Relaxed structures from a DFT study of Au on Se's site in free-standing monolayer 2H-MoSe2

They can include metastable forms and reference structures, such as a clean host or a free molecule. Learned potentials proposed many of the starting structures, and made any amorphous part.

A slab (AuMo36Se71, net moment 1 μB), relaxed in rev-vdW-DF2:
108
Lattice="19.8217 0 0 -9.9108 17.1661 0 0 0 19" pbc="T T F"
Se -0.004 1.921 7.75
Se 3.326 1.911 7.698
Se 6.616 1.906 7.737
Se 9.909 1.906 7.742
Se 13.202 1.906 7.734
Se 16.489 1.91 7.694
Se -1.665 4.775 7.71
Se 1.661 4.76 7.722
Se 4.958 4.769 7.745
Se 8.259 4.771 7.744
Se 11.557 4.771 7.742
Se 14.858 4.772 7.738
Se -3.309 7.633 7.741
Se 0.001 7.618 7.747
Se 3.307 7.626 7.746
Se 13.21 7.635 7.747
Se -4.959 10.493 7.75
Se -1.652 10.487 7.746
Se 1.654 10.485 7.748
Se -3.304 13.348 7.744
Se 0.002 13.346 7.746
Se 3.307 13.348 7.747
Se -6.612 13.354 7.748
Se -8.272 16.214 7.723
Se -4.955 16.211 7.742
Se -1.65 16.209 7.74
Se 1.651 16.209 7.741
Se 4.959 16.212 7.743
Se 8.279 16.219 7.731
Se 6.608 7.633 7.751
Se 9.909 7.635 7.751
Se 4.959 10.491 7.754
Se 8.261 10.496 7.755
Se 11.56 10.496 7.753
Se 6.615 13.356 7.751
Se 9.911 13.36 7.757
Mo 0.018 0.011 9.395
Mo 3.29 0.017 9.399
Mo 6.611 0.002 9.411
Mo 13.212 0.003 9.41
Mo 16.532 0.022 9.4
Mo 1.71 2.833 9.369
Mo 4.959 2.849 9.408
Mo 8.26 2.861 9.415
Mo 11.56 2.862 9.414
Mo 14.858 2.853 9.401
Mo 18.102 2.86 9.354
Mo -3.305 5.722 9.405
Mo -0.004 5.693 9.404
Mo 3.301 5.716 9.413
Mo 6.61 5.721 9.419
Mo 9.909 5.723 9.419
Mo 13.209 5.724 9.414
Mo -4.957 8.583 9.419
Mo -1.654 8.577 9.416
Mo 1.653 8.576 9.419
Mo 4.955 8.58 9.424
Mo 8.258 8.587 9.425
Mo 11.561 8.587 9.423
Mo -6.61 11.45 9.424
Mo -3.303 11.443 9.419
Mo 0 11.439 9.419
Mo 3.304 11.443 9.422
Mo 6.61 11.45 9.427
Mo 9.911 11.451 9.428
Mo -8.257 14.32 9.423
Mo -4.956 14.304 9.416
Mo -1.652 14.304 9.415
Mo 1.654 14.304 9.416
Mo 4.958 14.306 9.418
Mo 8.261 14.321 9.425
Mo 0 17.164 9.414
Se 3.3 1.896 11.091
Se 6.608 1.905 11.086
Se 9.911 1.905 11.086
Se 13.214 1.908 11.084
Se 16.524 1.909 11.083
Se -1.652 4.73 11.067
Se 1.642 4.721 11.065
Se 4.955 4.76 11.083
Se 8.259 4.766 11.091
Se 11.562 4.767 11.089
Se 14.864 4.764 11.076
Se -3.303 7.62 11.088
Se -0.002 7.606 11.079
Se 3.299 7.618 11.093
Se 6.606 7.627 11.095
Se 9.911 7.63 11.094
Se 13.214 7.628 11.092
Se -4.955 10.491 11.092
Se -1.651 10.483 11.09
Se 1.651 10.483 11.092
Se 4.955 10.491 11.095
Se 8.259 10.495 11.099
Se 11.563 10.494 11.098
Se 0 13.35 11.088
Se -6.606 13.361 11.094
Se -3.303 13.352 11.09
Se 3.305 13.354 11.092
Se 6.609 13.363 11.096
Se 9.913 13.363 11.097
Se -8.258 16.249 11.087
Se -4.963 16.22 11.074
Se -1.652 16.212 11.086
Se 1.654 16.213 11.086
Se 4.966 16.224 11.075
Se 8.273 16.256 11.078
Au -0.007 1.935 11.306

A slab (AuMo36Se71, charge -1, net moment 2 μB), relaxed in rev-vdW-DF2:
108
Lattice="19.8217 0 0 -9.9108 17.1661 0 0 0 19" pbc="T T F"
Se 3.322 1.905 7.726
Se 16.501 1.904 7.723
Se -1.658 4.787 7.723
Se 1.658 4.786 7.726
Se -8.247 16.2 7.727
Se 8.248 16.198 7.723
Se 0.001 1.908 7.78
Se 6.613 1.905 7.757
Se 9.91 1.906 7.763
Se 13.208 1.905 7.754
Se 4.954 4.769 7.762
Se 8.258 4.768 7.764
Se 11.562 4.768 7.763
Se 14.866 4.768 7.758
Se -3.305 7.637 7.754
Se 0 7.634 7.757
Se 3.304 7.636 7.756
Se 6.606 7.63 7.764
Se 9.911 7.63 7.766
Se 13.215 7.631 7.763
Se -4.954 10.492 7.763
Se -1.651 10.495 7.758
Se 1.651 10.494 7.758
Se 4.954 10.491 7.763
Se 8.258 10.491 7.763
Se 11.564 10.492 7.763
Se -6.601 13.349 7.757
Se 6.603 13.348 7.755
Se -3.3 13.351 7.759
Se 0 13.352 7.761
Se 3.3 13.351 7.758
Se 9.912 13.353 7.76
Se -4.952 16.212 7.759
Se -1.649 16.211 7.759
Se 1.649 16.21 7.758
Se 4.953 16.211 7.756
Mo 3.299 0.006 9.42
Mo 6.613 -0.002 9.43
Mo 16.525 0.003 9.417
Mo 1.703 2.891 9.38
Mo 4.958 2.851 9.424
Mo 8.259 2.859 9.435
Mo 11.563 2.859 9.433
Mo 14.864 2.85 9.42
Mo 18.12 2.891 9.377
Mo -3.296 5.73 9.42
Mo -0.001 5.716 9.418
Mo 3.294 5.73 9.424
Mo 6.606 5.722 9.433
Mo 9.911 5.721 9.436
Mo 13.215 5.722 9.431
Mo -4.953 8.584 9.433
Mo -1.653 8.589 9.428
Mo 1.652 8.589 9.429
Mo 4.953 8.584 9.434
Mo 8.257 8.585 9.436
Mo 11.564 8.585 9.436
Mo -6.605 11.447 9.434
Mo -3.3 11.446 9.433
Mo 0 11.445 9.432
Mo 3.301 11.447 9.433
Mo 6.606 11.446 9.434
Mo 9.911 11.446 9.432
Mo -8.248 14.31 9.423
Mo -4.95 14.303 9.43
Mo -1.651 14.305 9.433
Mo 1.652 14.305 9.431
Mo 4.951 14.302 9.428
Mo 8.249 14.309 9.422
Mo 9.908 17.109 9.379
Mo 0 17.163 9.433
Mo 3.299 17.164 9.427
Se 3.281 1.907 11.095
Se 6.602 1.904 11.104
Se 9.912 1.905 11.105
Se 13.22 1.903 11.101
Se 16.541 1.906 11.091
Se -1.641 4.75 11.092
Se 1.637 4.75 11.094
Se 4.945 4.764 11.093
Se 8.256 4.767 11.106
Se 11.566 4.766 11.105
Se 14.876 4.763 11.09
Se -3.298 7.627 11.102
Se -0.001 7.624 11.092
Se 3.297 7.628 11.103
Se 6.604 7.628 11.106
Se 9.911 7.63 11.106
Se 13.218 7.628 11.105
Se -4.953 10.492 11.105
Se -1.65 10.49 11.105
Se 1.651 10.491 11.105
Se 4.953 10.493 11.105
Se 8.259 10.495 11.106
Se 11.563 10.495 11.106
Se -6.606 13.359 11.103
Se -3.303 13.353 11.106
Se 0.001 13.352 11.104
Se 3.304 13.354 11.104
Se 6.606 13.359 11.102
Se 9.911 13.363 11.092
Se -8.27 16.235 11.093
Se -4.96 16.216 11.094
Se -1.652 16.212 11.106
Se 1.653 16.212 11.104
Se 4.961 16.216 11.09
Se 8.268 16.233 11.093
Au 0.002 1.909 11.277

A slab (AuMo36Se71, charge -2, net moment 1 μB), relaxed in rev-vdW-DF2:
108
Lattice="19.8217 0 0 -9.9108 17.1661 0 0 0 19" pbc="T T F"
Se 3.351 1.9 7.74
Se 16.47 1.892 7.734
Se 8.23 16.205 7.745
Se 0.004 1.918 7.816
Se 6.626 1.902 7.776
Se 9.912 1.903 7.785
Se 13.198 1.899 7.777
Se -1.647 4.77 7.767
Se 1.662 4.788 7.757
Se 4.965 4.771 7.78
Se 8.266 4.769 7.787
Se 11.564 4.768 7.788
Se 14.867 4.765 7.785
Se -3.302 7.628 7.783
Se 0.001 7.631 7.778
Se 3.308 7.637 7.78
Se 6.611 7.636 7.789
Se 9.914 7.635 7.794
Se 13.217 7.632 7.793
Se -4.955 10.492 7.791
Se -1.652 10.489 7.785
Se 1.65 10.491 7.783
Se 4.955 10.494 7.788
Se 8.261 10.5 7.792
Se 11.563 10.5 7.794
Se -3.299 13.346 7.783
Se -0.003 13.344 7.783
Se 3.293 13.344 7.779
Se -6.604 13.358 7.784
Se 6.598 13.354 7.781
Se 9.91 13.368 7.79
Se -8.245 16.221 7.76
Se -4.94 16.206 7.773
Se -1.646 16.204 7.779
Se 1.641 16.202 7.778
Se 4.932 16.2 7.769
Mo 3.333 0.015 9.442
Mo 16.488 0.001 9.437
Mo 4.976 2.846 9.442
Mo 14.853 2.837 9.444
Mo 18.069 2.84 9.399
Mo 1.755 2.879 9.394
Mo -3.296 5.721 9.447
Mo 0.013 5.728 9.449
Mo 3.305 5.733 9.443
Mo -8.25 14.324 9.45
Mo 8.241 14.321 9.448
Mo 9.88 17.118 9.404
Mo -3.291 17.157 9.449
Mo 3.287 17.154 9.448
Mo 8.266 2.858 9.456
Mo 11.559 2.856 9.457
Mo 6.614 5.724 9.453
Mo 9.915 5.723 9.461
Mo 13.216 5.719 9.456
Mo -4.951 8.584 9.461
Mo -1.646 8.585 9.455
Mo 1.649 8.588 9.453
Mo 4.956 8.588 9.458
Mo 8.26 8.591 9.463
Mo 11.566 8.59 9.464
Mo -3.3 11.445 9.459
Mo -0.001 11.441 9.456
Mo 3.299 11.445 9.457
Mo -6.604 11.452 9.461
Mo 6.604 11.45 9.459
Mo 9.91 11.459 9.46
Mo -4.942 14.306 9.453
Mo -1.65 14.3 9.455
Mo 1.646 14.299 9.454
Mo 4.937 14.301 9.45
Mo -0.001 17.159 9.454
Se 3.306 1.904 11.126
Se 6.613 1.898 11.125
Se 9.912 1.901 11.128
Se 13.211 1.894 11.125
Se 16.515 1.882 11.134
Se -1.636 4.722 11.098
Se 1.653 4.738 11.107
Se 4.954 4.761 11.108
Se 8.26 4.767 11.128
Se 11.568 4.765 11.129
Se 14.877 4.753 11.112
Se -3.292 7.62 11.127
Se 0.002 7.624 11.123
Se 3.298 7.628 11.126
Se 6.607 7.63 11.128
Se 9.913 7.633 11.132
Se 13.22 7.626 11.13
Se -4.953 10.492 11.131
Se -1.651 10.486 11.13
Se 1.651 10.487 11.129
Se 4.953 10.494 11.129
Se 8.26 10.504 11.131
Se 11.563 10.504 11.131
Se -0.002 13.346 11.127
Se 3.297 13.349 11.129
Se -6.605 13.37 11.127
Se -3.301 13.35 11.13
Se 6.599 13.366 11.125
Se 9.908 13.383 11.117
Se -4.948 16.213 11.119
Se -1.65 16.208 11.127
Se 1.647 16.205 11.127
Se 4.943 16.208 11.115
Se -8.267 16.262 11.106
Se 8.244 16.25 11.122
Au 0.009 1.933 11.266
